Relaxed crystal structures

GdPd2Ge2 (I4/mmm), relaxed in r2SCAN:
{"group": "I4/mmm", "cell": {"a": 4.256, "c": 10.153}, "sites": [["Gd", "2a", 0, 0, 0], ["Pd", "4d", 0, 0.5, 0.25], ["Ge", "4e", 0, 0, 0.3799]]}

GdPdPt2 (P4/mmm), relaxed in r2SCAN:
{"group": "P4/mmm", "cell": {"a": 4.079, "c": 4.197}, "sites": [["Gd", "1a", 0, 0, 0], ["Pd", "1c", 0.5, 0.5, 0], ["Pt", "2e", 0, 0.5, 0.5]]}

Gd2Pd2Pt5 (C2/m), relaxed in r2SCAN:
{"group": "C2/m", "cell": {"a": 5.27, "b": 9.13, "c": 13.52, "beta": 97.21}, "sites": [["Gd", "4i", 0.2147, 0, 0.6105], ["Gd", "4i", 0.2757, 0, 0.8842], ["Pt", "4i", 0.2613, 0, 0.2512], ["Pd", "8j", 0.2059, 0.1624, 0.076], ["Pt", "8j", 0.3034, 0.1671, 0.4234], ["Pt", "8j", 0.505, 0.2518, 0.2494]]}

Gd2Pd2Pt5 (C2), relaxed in r2SCAN:
{"group": "C2", "cell": {"a": 5.267, "b": 9.113, "c": 6.955, "beta": 104.86}, "sites": [["Gd", "4c", 0.1056, 0, 0.7743], ["Pt", "4c", 0.2462, 0.2471, 0.4907], ["Pt", "2b", 0, 0.4969, 0.5], ["Pd", "4c", 0.1363, 0.3339, 0.8494], ["Pt", "4c", 0.1139, 0.6611, 0.8455]]}

GdPd2P2 (I4/mmm), relaxed in r2SCAN:
{"group": "I4/mmm", "cell": {"a": 4.1, "c": 9.892}, "sites": [["Gd", "2a", 0, 0, 0], ["Pd", "4d", 0, 0.5, 0.25], ["P", "4e", 0, 0, 0.3889]]}
